Relaxed structures from a DFT study of these cases, among others:
- the (100) surface of WSi2 (I4/mmm)
- the (001) surface of WSi2 (I4/mmm)
- the (213) surface of WSi2 (I4/mmm)
- the (101) surface of WSi2 (I4/mmm)
- the (102) surface of WSi2 (I4/mmm)
- the (112) surface of WSi2 (I4/mmm)
- the (211) surface of WSi2 (I4/mmm)
- the (110) surface of WSi2 (I4/mmm)

They can include metastable forms and reference structures, such as a clean host or a free molecule. Learned potentials proposed many of the starting structures, and made any amorphous part.

A slab (8 Si and 4 W atoms), relaxed in rev-vdW-DF2 with the first 2 atoms held:
12
Lattice="3.2263 0 0 0 3.2263 0 0 0 28" pbc="T T F"
Si 0 0 12.523
Si 1.613 1.613 13.858
Si 1.611 1.61 6.045
W 3.224 3.223 7.33
Si 1.611 1.611 8.595
Si 3.225 3.225 9.907
W 1.612 1.612 11.224
W 3.225 3.226 15.157
Si 1.612 1.613 16.474
Si 3.225 0 17.786
W 1.611 1.613 19.051
Si 3.224 0 20.336

A slab (8 Si and 5 W atoms), relaxed in rev-vdW-DF2 with the first 3 atoms held:
13
Lattice="3.2263 0 0 0 3.2263 0 0 0 29" pbc="T T F"
Si 0 0 12.561
W 1.613 1.613 13.858
Si 0 0 15.155
W 1.617 1.617 6.089
Si 0.004 0.003 7.213
Si 1.616 1.616 8.59
W 0.003 0.002 9.931
Si 1.615 1.614 11.218
Si 1.614 1.613 16.497
W 0.001 0 17.785
Si 1.614 1.613 19.126
Si 0.001 0 20.502
W 1.614 1.613 21.626

A slab (8 Si and 3 W atoms), relaxed in rev-vdW-DF2 with the first 3 atoms held:
11
Lattice="3.2263 0 0 0 3.2263 0 0 0 27" pbc="T T F"
Si 0 0 11.263
W 1.613 1.613 12.561
Si 0 0 13.858
Si 0 0.001 5.966
Si 1.613 1.613 7.266
W 3.226 0 8.615
Si 1.613 1.613 9.919
Si 1.613 1.613 15.202
W 3.226 0 16.506
Si 1.613 1.613 17.855
Si 3.225 0 19.155

A slab (10 Si and 5 W atoms), relaxed in rev-vdW-DF2 with the first 3 atoms held:
15
Lattice="3.2263 0 0 -1.6132 4.2472 0 0 0 27" pbc="T T F"
Si 1.613 2.871 11.969
W 0 1.058 12.969
Si 0 3.493 13.968
Si 0 0.977 6.089
W 0 3.445 7.084
Si 1.613 1.657 7.942
Si 1.613 4.084 8.972
W 0 2.266 10.008
Si 1.613 0.453 10.974
Si 1.613 1.664 14.963
W 1.613 4.098 15.929
Si 0 2.281 16.965
Si 1.613 0.46 17.995
W 1.613 2.92 18.854
Si 0 1.14 19.848

A slab (10 Si and 6 W atoms), relaxed in rev-vdW-DF2 with the first 2 atoms held:
16
Lattice="3.2263 0 0 -1.6132 4.2472 0 0 0 28" pbc="T T F"
Si 1.613 0.471 12.969
Si 1.613 2.871 13.954
W 1.613 0.441 6.163
Si 1.613 2.826 6.915
Si 0 1.06 7.969
W 0 3.471 9.017
Si 1.613 1.668 9.972
Si 1.613 4.087 10.967
W 0 2.277 11.975
W 0 1.065 14.948
Si 0 3.502 15.956
Si 1.613 1.674 16.951
W 1.613 4.117 17.906
Si 0 2.281 18.953
Si 1.613 0.515 20.007
W 1.613 2.9 20.76

A slab (10 Si and 4 W atoms), relaxed in rev-vdW-DF2 with the first 2 atoms held:
14
Lattice="3.2263 0 0 -1.6132 4.2472 0 0 0 26" pbc="T T F"
Si 1.613 0.471 11.969
Si 1.613 2.871 12.955
Si 1.613 3.206 5.796
Si 0 1.061 6.938
W 0 3.45 8.056
Si 1.613 1.641 8.936
Si 1.613 4.093 9.963
W 0 2.274 10.986
W 0 1.069 13.937
Si 0 3.497 14.961
Si 1.613 1.701 15.987
W 1.613 4.14 16.868
Si 0 2.282 17.986
Si 1.614 0.137 19.127

A slab (14 Si and 7 W atoms), relaxed in rev-vdW-DF2 with the first 3 atoms held:
21
Lattice="4.5432 0 0 -2.2911 3.9457 0 0 0 27" pbc="T T F"
Si 1.122 0.651 12.844
W -1.146 1.973 12.844
Si 1.13 3.294 12.844
Si 2.312 1.342 5.948
Si -0.051 2.608 5.949
W 0.004 0.002 6.118
Si 1.127 0.654 8.256
W -1.143 1.974 8.316
Si 1.13 3.294 8.256
W 0.002 0.001 10.572
Si 2.27 1.318 10.557
Si -0.015 2.629 10.557
W 4.542 0.001 15.116
Si 2.267 1.318 15.131
Si -0.017 2.63 15.131
Si 1.122 0.655 17.432
W 3.396 1.974 17.372
Si 1.126 3.295 17.432
W 4.541 0.002 19.57
Si 2.305 1.342 19.739
Si -0.057 2.608 19.739

A slab (14 Si and 7 W atoms), relaxed in rev-vdW-DF2 with the first 3 atoms held:
21
Lattice="3.2263 0 0 -1.6132 6.2335 0 0 0 26" pbc="T T F"
Si 1.613 0.207 12.12
W 0 2.277 12.11
Si 1.613 4.347 12.101
Si 0 1.513 5.93
Si 0 5.518 6.02
W 1.613 3.545 6.132
W 1.613 1.016 8.01
Si 0 3.11 8.034
Si 1.613 5.186 8.028
Si 0 0.601 10.051
Si 1.613 2.69 10.077
W 0 4.765 10.093
Si 1.614 1.865 14.143
W 1.614 6.023 14.128
Si 0.001 3.953 14.169
Si 0.001 1.444 16.187
W 1.614 3.538 16.21
Si 0.001 5.602 16.193
W 1.615 1.009 18.088
Si 1.615 5.269 18.201
Si 0.001 3.041 18.291

A slab (14 Si and 7 W atoms), relaxed in rev-vdW-DF2 with the first 5 atoms held:
21
Lattice="4.5432 0 0 0 4.5627 0 0 0 27" pbc="T T F"
Si 1.325 2.281 11.248
Si 0.171 0 11.919
W 3.593 2.281 12.57
Si 2.471 0 13.221
Si 1.317 2.281 13.891
Si 0.857 2.281 5.864
W 0.249 0 6.754
Si 3.581 2.281 7.353
Si 2.471 0 7.856
W 1.321 2.281 8.653
Si 0.199 0 9.274
Si 3.589 2.281 9.93
W 2.458 0 10.599
W 0.184 4.562 14.541
Si 3.596 2.281 15.21
Si 2.442 4.562 15.866
W 1.321 2.28 16.487
Si 0.17 4.562 17.284
Si 3.603 2.28 17.787
W 2.393 4.561 18.386
Si 1.785 2.28 19.276

A slab (14 Si and 8 W atoms), relaxed in rev-vdW-DF2 with the first 4 atoms held:
22
Lattice="4.5432 0 0 0 4.5627 0 0 0 27" pbc="T T F"
W 2.447 0 11.919
Si 1.325 2.281 12.57
Si 0.171 0 13.24
W 3.593 2.281 13.891
W 3.605 2.28 6.205
Si 2.548 4.562 6.593
Si 1.32 2.281 7.232
W 0.184 4.562 8
Si 3.594 2.281 8.652
Si 2.446 0 9.243
W 1.323 2.281 9.952
Si 0.188 0 10.579
Si 3.588 2.281 11.275
Si 2.451 0 14.535
Si 1.308 2.282 15.231
W 0.173 0.001 15.858
Si 3.594 2.282 16.567
Si 2.445 0.001 17.158
W 1.312 2.282 17.81
Si 0.176 0.001 18.578
Si 3.491 2.283 19.217
W 2.434 0.002 19.605

A slab (14 Si and 6 W atoms), relaxed in rev-vdW-DF2 with the first 4 atoms held:
20
Lattice="4.5432 0 0 0 4.5627 0 0 0 26" pbc="T T F"
W 2.447 0 11.267
Si 1.325 2.281 11.919
Si 0.171 0 12.589
W 3.593 2.281 13.24
Si 2.535 4.562 6.143
Si 1.306 2.28 6.681
W 0.212 4.561 7.367
Si 3.554 2.28 7.766
Si 2.468 4.562 8.669
W 1.322 2.281 9.303
Si 0.182 4.562 9.925
Si 3.579 2.281 10.574
Si 2.461 0 13.933
Si 1.315 2.281 14.582
W 0.175 0 15.204
Si 3.572 2.281 15.838
Si 2.486 4.561 16.741
W 1.285 2.282 17.141
Si 0.191 4.558 17.826
Si 3.505 2.253 18.365

A slab (18 Si and 9 W atoms), relaxed in rev-vdW-DF2 with the first 3 atoms held:
27
Lattice="3.2263 0 0 0 7.8578 0 0 0 26" pbc="T T F"
W 0 0 12.453
Si 0 2.632 12.453
Si 0 5.226 12.453
Si 0 2.57 6.014
Si 0 5.288 6.014
W 0 0 6.165
Si 1.613 1.324 7.577
Si 1.613 6.533 7.577
W 1.613 3.929 7.651
Si 0 2.618 9.216
Si 0 5.239 9.216
W 0 0 9.257
Si 1.613 1.304 10.839
W 1.613 3.929 10.846
Si 1.613 6.553 10.839
Si 1.613 1.305 14.066
W 1.613 3.929 14.059
Si 1.613 6.553 14.066
W 0 0 15.648
Si 0 2.618 15.689
Si 0 5.24 15.689
Si 1.613 1.324 17.328
W 1.613 3.929 17.254
Si 1.613 6.533 17.328
W 3.226 0 18.74
Si 0 2.57 18.891
Si 3.226 5.288 18.891

A slab (18 Si and 9 W atoms), relaxed in rev-vdW-DF2 with the first 5 atoms held:
27
Lattice="4.5432 0 0 -3.4367 6.3431 0 0 0 26" pbc="T T F"
Si 3.343 1.811 11.208
Si 1.044 3.027 11.677
W -1.224 4.26 12.152
Si 1.052 5.493 12.627
Si 2.189 0.366 13.096
Si 3.273 1.178 6.038
W 0.994 2.201 6.625
Si -1.224 3.495 6.962
Si 0.996 4.641 7.394
W -1.235 5.913 7.93
Si -0.079 0.769 8.309
Si 2.193 2.029 8.847
W -0.087 3.244 9.357
Si -2.361 4.473 9.776
Si -0.106 5.693 10.229
W 1.065 0.576 10.735
W -0.076 1.601 13.568
Si 2.203 2.827 14.074
Si -0.086 4.047 14.528
W -2.36 5.277 14.947
Si 3.34 0.148 15.456
Si 1.069 1.408 15.994
W -1.212 2.608 16.374
Si 1.1 3.88 16.909
Si -1.224 5.026 17.342
W 1.102 6.32 17.678
Si 2.258 1 18.266

A slab (18 Si and 10 W atoms), relaxed in rev-vdW-DF2 with the first 6 atoms held:
28
Lattice="4.5432 0 0 -3.4367 6.3431 0 0 0 26" pbc="T T F"
Si -0.102 5.688 11.201
W 1.068 0.578 11.677
Si 3.343 1.811 12.152
Si 1.044 3.027 12.62
W -1.224 4.26 13.096
Si 1.052 5.493 13.571
W -0.098 4.893 6.193
Si -2.37 6.084 6.476
Si 3.304 0.987 6.929
W 1.045 2.199 7.494
Si -1.265 3.436 7.809
Si 1.049 4.67 8.351
W -1.246 5.903 8.895
Si -0.084 0.795 9.286
Si 2.18 2.011 9.757
W -0.097 3.243 10.261
Si -2.363 4.463 10.732
Si 2.207 0.376 14.04
W -0.059 1.596 14.511
Si 2.207 2.827 15.015
Si -0.072 4.044 15.486
W -2.348 5.279 15.877
Si 3.337 0.168 16.421
Si 1.108 1.402 16.963
W -1.202 2.639 17.278
Si 1.082 3.851 17.844
Si -1.224 5.098 18.296
W 1.047 6.29 18.579

A slab (20 Si and 9 W atoms), relaxed in rev-vdW-DF2 with the first 5 atoms held:
29
Lattice="4.5432 0 0 -3.4367 6.3431 0 0 0 27" pbc="T T F"
Si -2.345 4.473 11.677
Si -0.102 5.688 12.145
W 1.068 0.578 12.62
Si 3.343 1.811 13.096
Si 1.044 3.027 13.564
Si 0.147 2.537 5.835
Si 2.155 3.72 6.485
W -0.123 4.875 7.11
Si -2.353 6.137 7.432
Si 3.32 0.983 7.74
W 1.052 2.219 8.377
Si -1.232 3.445 8.823
Si 1.034 4.694 9.315
W -1.246 5.907 9.833
Si -0.082 0.797 10.219
Si 2.184 2.006 10.711
W -0.079 3.238 11.203
W -1.222 4.262 14.038
Si 1.058 5.493 14.53
Si 2.217 0.36 15.022
W -0.055 1.593 15.408
Si 2.207 2.806 15.926
Si -0.07 4.055 16.418
W -2.354 5.281 16.864
Si 3.359 0.174 17.499
Si 1.052 1.363 17.81
W -1.178 2.625 18.13
Si 1.087 3.779 18.756
Si -1.449 4.963 19.405

A slab (22 Si and 11 W atoms), relaxed in rev-vdW-DF2 with the first 9 atoms held:
33
Lattice="4.5432 0 0 -3.3977 7.1227 0 0 0 26" pbc="T T F"
W 2.447 1.068 11.061
Si 1.325 3.44 11.055
Si 0.171 5.818 11.067
Si 0.171 1.434 12.331
W -0.95 3.806 12.325
Si -2.072 6.179 12.319
Si 2.471 1.795 13.583
Si 1.317 4.172 13.595
W 0.195 6.545 13.589
Si 1.286 2.084 5.998
Si -0.892 6.714 6.11
W 0.196 4.398 6.152
Si -0.96 2.33 7.099
Si -2.096 4.728 7.163
W -3.199 7.105 7.309
Si 2.458 0.344 8.535
W 1.326 2.689 8.546
Si 0.175 5.073 8.537
Si 0.179 0.703 9.775
Si -0.969 3.07 9.751
W -2.094 5.451 9.802
W 0.192 2.162 14.848
Si -0.932 4.543 14.899
Si -2.081 6.909 14.875
Si 3.582 0.146 16.114
Si 2.467 2.54 16.113
W 1.316 4.924 16.103
W 1.298 0.507 17.341
Si 0.195 2.884 17.487
Si -0.941 5.283 17.551
Si 3.534 0.898 18.54
W 2.446 3.214 18.498
Si 1.356 5.529 18.652

A slab (20 Si and 10 W atoms), relaxed in rev-vdW-DF2 with the first 6 atoms held:
30
Lattice="3.2263 0 0 0 10.1677 0 0 0 26" pbc="T T F"
Si 0 5.877 10.987
W 1.613 3.851 11.41
Si 0 1.825 11.834
Si 1.613 9.937 12.233
W 0 7.911 12.657
Si 1.613 5.885 13.08
Si 0 9.909 6.066
W 1.613 7.969 6.545
Si 0 5.95 6.773
Si 1.611 3.741 7.28
W 3.226 1.788 7.732
Si 1.613 9.978 8.044
Si 0 7.93 8.494
W 1.613 5.852 8.884
Si 0 3.849 9.31
Si 1.613 1.811 9.732
W 0 9.941 10.189
Si 1.613 7.916 10.583
Si 0 3.847 13.483
W 1.613 1.821 13.878
Si 0 9.951 14.335
Si 1.613 7.913 14.757
W 0 5.91 15.183
Si 1.613 3.832 15.573
Si 0 1.784 16.023
W 1.613 9.974 16.335
Si 0 8.021 16.787
Si 1.613 5.813 17.293
W 0 3.794 17.522
Si 1.613 1.853 18.001

A slab (20 Si and 11 W atoms), relaxed in rev-vdW-DF2 with the first 7 atoms held:
31
Lattice="3.2263 0 0 0 10.1677 0 0 0 26" pbc="T T F"
W 0 9.959 10.987
Si 1.613 7.932 11.41
Si 0 5.877 11.81
W 1.613 3.851 12.233
Si 0 1.825 12.657
Si 1.613 9.937 13.057
W 0 7.911 13.48
W 0 3.826 6.167
Si 1.613 1.841 6.366
Si 0.001 9.852 6.846
W 1.614 7.934 7.355
Si 0.001 5.905 7.528
Si 1.613 3.905 8.042
W 0 1.782 8.453
Si 1.613 9.933 8.886
Si 0 7.896 9.323
W 1.613 5.868 9.761
Si 0 3.852 10.146
Si 1.613 1.802 10.551
Si 1.613 5.9 13.916
Si 0 3.85 14.321
W 1.613 1.833 14.705
Si 0 9.973 15.144
Si 1.613 7.936 15.581
W 0.001 5.919 16.014
Si 1.613 3.796 16.425
Si 3.226 1.796 16.94
W 1.613 9.934 17.113
Si 3.225 8.017 17.621
Si 1.615 5.858 18.101
W 0.001 3.874 18.3

A slab (22 Si and 10 W atoms), relaxed in rev-vdW-DF2 with the first 6 atoms held:
32
Lattice="3.2263 0 0 0 10.1677 0 0 0 26" pbc="T T F"
Si 1.613 1.817 11.387
W 0 9.959 11.81
Si 1.613 7.932 12.233
Si 0 5.877 12.633
W 1.613 3.851 13.057
Si 0 1.825 13.48
Si 0 8.135 5.933
Si 1.614 5.852 6.501
W 0 3.912 6.938
Si 1.613 1.848 7.125
Si 3.225 9.952 7.498
W 1.613 7.853 8.135
Si 0 5.881 8.496
Si 1.613 3.838 8.895
W 0 1.802 9.303
Si 1.614 9.951 9.657
Si 0 7.925 10.142
W 1.613 5.869 10.598
Si 0 3.846 10.988
Si 1.613 9.964 13.879
W 0 7.94 14.268
Si 1.613 5.884 14.724
Si 0 3.858 15.209
W 1.613 1.84 15.563
Si 0 9.972 15.972
Si 1.613 7.928 16.37
W 3.226 5.957 16.731
Si 1.612 3.858 17.368
Si 0 1.793 17.742
W 1.613 9.898 17.929
Si 0 7.957 18.365
Si 1.613 5.675 18.934
